Relaxed surfaces of ScRu (Pm-3m)

Miller indices refer to the conventional cell with roughly a = 3.2 Å. A slab's termination, or an adsorbate's site, needn't be the most stable one. Unless it was free, the lattice is the bulk crystal's, which may come from another functional.

A (110) slab with Sc2 beyond the crystal's formula (12 Ru and 14 Sc atoms), relaxed in r2SCAN:
26
Lattice="3.1934 0 0 0 9.0324 0 0 0 28.4485" pbc="T T F"
Ru 1.597 0 7.509
Sc 0 2.052 7.543
Sc 0 6.981 7.543
Ru 1.597 2.254 9.635
Ru 1.597 6.778 9.635
Sc 0 4.516 9.718
Sc 0 0 9.816
Ru 1.597 4.516 11.902
Ru 1.597 0 11.993
Sc 0 2.281 11.986
Sc 0 6.752 11.986
Sc 0 0 14.224
Ru 1.597 2.273 14.224
Sc 0 4.516 14.224
Ru 1.597 6.76 14.224
Ru 1.597 0 16.456
Sc 0 2.281 16.463
Ru 1.597 4.516 16.547
Sc 0 6.752 16.463
Sc 0 0 18.632
Sc 0 4.516 18.731
Ru 1.597 2.254 18.814
Ru 1.597 6.778 18.814
Ru 1.597 0 20.939
Sc 0 2.052 20.906
Sc 0 6.981 20.906

A (110) slab with Sc4 beyond the crystal's formula (10 Ru and 14 Sc atoms), relaxed in r2SCAN:
24
Lattice="3.1934 0 0 0 9.0324 0 0 0 30.7066" pbc="T T F"
Sc 0 9.031 7.679
Ru 1.597 0.002 9.586
Sc 0 2.305 9.833
Sc 0 6.731 9.833
Ru 1.597 2.266 11.882
Ru 1.597 6.771 11.879
Sc 0 0.004 11.981
Sc 0 4.515 12.069
Ru 1.597 -0.001 14.212
Sc 0 2.25 14.239
Ru 1.597 4.518 14.204
Sc 0 6.783 14.236
Ru 1.597 2.257 16.503
Sc 0 4.524 16.467
Ru 1.597 6.775 16.494
Sc 0 9.023 16.471
Sc 0 2.259 18.638
Sc 0 6.77 18.725
Ru 1.597 0.003 18.827
Ru 1.597 4.508 18.825
Sc 0 0.043 20.874
Sc 0 4.469 20.874
Ru 1.597 6.772 21.121
Sc 0 6.775 23.027

A (110) slab with Sc2 beyond the crystal's formula (5 Ru and 7 Sc atoms), relaxed in r2SCAN:
12
Lattice="3.1934 0 0 0 4.5162 0 0 0 28.4485" pbc="T T F"
Sc 0 0 7.665
Ru 1.597 0 9.594
Sc 0 2.258 9.792
Ru 1.597 2.258 11.92
Sc 0 0 12.002
Ru 1.597 0 14.224
Sc 0 2.258 14.224
Sc 0 0 16.447
Ru 1.597 2.258 16.528
Sc 0 2.258 18.657
Ru 1.597 0 18.855
Sc 0 0 20.784
